Relaxed point defects in TiW2C2 (R-3m)

Each is one defect in a periodic cell, named by the atoms that it adds and removes. Nearby atoms may have rearranged, and its site needn't be the most stable one. Unless it was free, the lattice is the bulk crystal's, which may come from another functional.

Cu in place of one Ti atom (C32CuTi15W32), relaxed in r2SCAN:
80
Lattice="6.026 -3.4791 -7.2827 0 6.9582 -7.2827 6.026 3.4791 7.2827" pbc="T T T"
W 6.026 1.754 -12.085
W 4.532 4.342 -12.085
W 7.52 4.342 -12.085
W 6.026 3.479 -9.774
C 6.026 -0.006 -8.578
C 4.519 2.609 -8.577
C 7.533 2.609 -8.577
C 3.008 5.222 -8.578
C 6.026 5.22 -8.577
C 9.044 5.222 -8.578
Ti 4.528 -0.884 -7.283
Ti 3.013 1.74 -7.283
Ti 6.026 1.735 -7.289
Ti 1.498 4.364 -7.283
Ti 4.516 4.351 -7.289
Ti 7.536 4.351 -7.289
C 4.517 0.865 -5.995
C 7.535 0.865 -5.995
C 3.008 3.479 -5.995
C 6.026 3.479 -6.013
C 9.044 3.479 -5.995
C 4.517 6.093 -5.995
C 7.535 6.093 -5.995
C 6.026 -1.715 -5.942
C 1.528 6.076 -5.942
C 10.524 6.076 -5.942
W 3.015 0.002 -4.793
W 6.026 0.045 -4.771
W 9.037 0.002 -4.793
W 1.509 2.61 -4.793
W 4.529 2.615 -4.8
W 7.523 2.615 -4.8
W 10.543 2.61 -4.793
W 3.052 5.196 -4.771
W 6.026 5.208 -4.8
W 9 5.196 -4.771
W 4.52 7.825 -4.793
W 7.532 7.825 -4.793
W 4.52 -0.867 -2.489
W 7.532 -0.867 -2.489
W 3.052 1.762 -2.512
W 6.026 1.75 -2.483
W 9 1.762 -2.512
W 1.509 4.348 -2.489
W 4.529 4.343 -2.483
W 7.523 4.343 -2.483
W 10.543 4.348 -2.489
W 6.026 6.913 -2.512
W 3.015 6.956 -2.489
W 9.037 6.956 -2.489
C 1.528 0.882 -1.341
C 4.517 0.865 -1.287
C 7.535 0.865 -1.287
C 10.524 0.882 -1.341
C 3.008 3.479 -1.287
C 6.026 3.479 -1.27
C 9.044 3.479 -1.287
C 4.517 6.093 -1.287
C 7.535 6.093 -1.287
C 6.026 8.673 -1.341
Cu 0 0 0
Ti 2.996 0 0
Ti 6.026 0 0
Ti 9.056 0 0
Ti 1.498 2.595 0
Ti 4.516 2.607 0.006
Ti 7.536 2.607 0.006
Ti 3.013 5.219 0
Ti 6.026 5.223 0.006
Ti 4.528 7.843 0
C 3.008 1.737 1.296
C 6.026 1.739 1.294
C 9.044 1.737 1.296
C 4.519 4.349 1.294
C 7.533 4.349 1.294
C 6.026 6.964 1.296
W 6.026 3.479 2.491
W 4.532 2.617 4.802
W 7.52 2.617 4.802
W 6.026 5.204 4.802

Cu in place of one W atom (C32CuTi16W31), relaxed in r2SCAN:
80
Lattice="6.026 -3.4791 -7.2827 0 6.9582 -7.2827 6.026 3.4791 7.2827" pbc="T T T"
Ti 6.026 3.479 -14.562
W 6.026 1.699 -12.077
W 4.484 4.369 -12.077
W 7.568 4.369 -12.077
Cu 6.026 3.479 -9.806
C 6.026 0.007 -8.574
C 4.499 2.597 -8.57
C 7.553 2.597 -8.57
C 3.019 5.215 -8.574
C 6.026 5.242 -8.57
C 9.033 5.215 -8.574
Ti 4.525 -0.87 -7.279
Ti 7.527 -0.87 -7.279
Ti 6.026 1.744 -7.305
Ti 4.523 4.347 -7.305
Ti 7.529 4.347 -7.305
Ti 1.509 4.353 -7.279
Ti 10.543 4.353 -7.279
Ti 3.011 6.954 -7.279
Ti 9.041 6.954 -7.279
C 6.026 -1.745 -5.988
C 4.52 0.866 -5.988
C 7.532 0.866 -5.988
C 3.01 3.481 -5.988
C 6.026 3.479 -5.994
C 9.042 3.481 -5.988
C 1.502 6.091 -5.988
C 4.516 6.09 -5.988
C 7.536 6.09 -5.988
C 10.55 6.091 -5.988
W 3 0.015 -4.789
W 6.026 -0.008 -4.79
W 9.051 0.015 -4.789
W 1.513 2.591 -4.789
W 4.512 2.605 -4.803
W 7.54 2.605 -4.803
W 10.539 2.591 -4.789
W 3.006 5.223 -4.79
W 6.026 5.227 -4.803
W 9.046 5.223 -4.79
W 4.539 7.831 -4.789
W 7.513 7.831 -4.789
W 4.558 -0.885 -2.467
W 7.494 -0.885 -2.467
W 3.011 1.738 -2.495
W 6.026 1.743 -2.495
W 9.041 1.738 -2.495
W 4.523 4.347 -2.495
W 7.529 4.347 -2.495
W 1.513 4.389 -2.467
W 10.539 4.389 -2.467
W 2.981 6.933 -2.467
W 9.071 6.933 -2.467
W 6.026 6.961 -2.495
C 1.506 0.869 -1.295
C 4.518 0.866 -1.3
C 7.534 0.866 -1.3
C 10.546 0.869 -1.295
C 3.009 3.48 -1.3
C 6.026 3.479 -1.295
C 9.043 3.48 -1.3
C 4.517 6.092 -1.3
C 7.535 6.092 -1.3
C 6.026 8.699 -1.295
Ti 6.026 0.032 0.031
Ti 4.513 2.606 -0.006
Ti 7.539 2.606 -0.006
Ti 3.041 5.202 0.031
Ti 6.026 5.226 -0.006
Ti 9.011 5.202 0.031
C 3.007 1.736 1.287
C 6.026 1.747 1.278
C 9.045 1.736 1.287
C 4.526 4.345 1.278
C 7.526 4.345 1.278
C 6.026 6.965 1.287
W 6.026 3.479 2.461
W 4.506 2.602 4.795
W 7.546 2.602 4.795
W 6.026 5.234 4.795

Cu in place of one C atom (C31CuTi16W32), relaxed in r2SCAN:
80
Lattice="6.026 -3.4791 -7.2827 0 6.9582 -7.2827 6.026 3.4791 7.2827" pbc="T T T"
W 6.029 1.754 -12.067
W 4.534 4.344 -12.067
W 7.525 4.344 -12.067
W 6.029 3.481 -9.753
C 6.029 -0.017 -8.597
C 4.51 2.604 -8.584
C 7.548 2.604 -8.584
C 3 5.23 -8.597
C 6.029 5.235 -8.584
C 9.058 5.23 -8.597
Ti 6.029 1.622 -7.409
Ti 4.419 4.41 -7.409
Ti 7.639 4.41 -7.408
Ti 3.022 1.745 -7.279
Ti 9.036 1.745 -7.279
Ti 6.029 6.953 -7.279
C 6.029 -1.736 -5.978
C 4.515 0.871 -5.989
C 7.543 0.871 -5.989
C 3.012 3.474 -5.989
Cu 6.029 3.481 -5.957
C 9.046 3.474 -5.989
C 1.512 6.089 -5.978
C 4.526 6.097 -5.989
C 7.532 6.097 -5.989
C 10.547 6.089 -5.978
W 2.982 -0.021 -4.799
W 6.029 0.03 -4.816
W 9.076 -0.02 -4.799
W 1.473 2.593 -4.799
W 10.585 2.593 -4.799
W 3.04 5.206 -4.816
W 9.018 5.207 -4.816
W 4.52 7.87 -4.799
W 7.538 7.87 -4.799
W 4.325 2.497 -4.661
W 7.733 2.498 -4.661
W 6.029 5.448 -4.661
W 4.537 -0.848 -2.504
W 7.521 -0.848 -2.504
W 3.006 1.735 -2.461
W 6.029 1.749 -2.482
W 9.052 1.736 -2.461
W 4.529 4.347 -2.482
W 7.529 4.347 -2.482
W 1.534 4.353 -2.504
W 10.524 4.353 -2.504
W 3.026 6.938 -2.504
W 9.032 6.938 -2.504
W 6.029 6.972 -2.461
C 1.494 0.863 -1.277
C 4.52 0.873 -1.287
C 7.538 0.873 -1.287
C 10.564 0.863 -1.277
C 3.016 3.478 -1.287
C 6.029 3.481 -1.272
C 9.042 3.478 -1.287
C 4.525 6.092 -1.287
C 7.533 6.092 -1.287
C 6.029 8.717 -1.277
Ti 0.003 0.002 0.004
Ti 3.007 0.018 0.019
Ti 9.051 0.018 0.02
Ti 1.519 2.595 0.019
Ti 4.526 2.613 -0.011
Ti 7.532 2.613 -0.012
Ti 10.539 2.595 0.019
Ti 6.029 5.216 -0.012
Ti 4.541 7.83 0.019
Ti 7.517 7.83 0.019
C 3.012 1.739 1.277
C 9.046 1.739 1.277
C 6.029 1.753 1.279
C 4.533 4.345 1.279
C 7.525 4.345 1.279
C 6.029 6.965 1.277
W 6.029 3.481 2.487
W 4.528 2.614 4.801
W 7.531 2.614 4.801
W 6.029 5.215 4.801
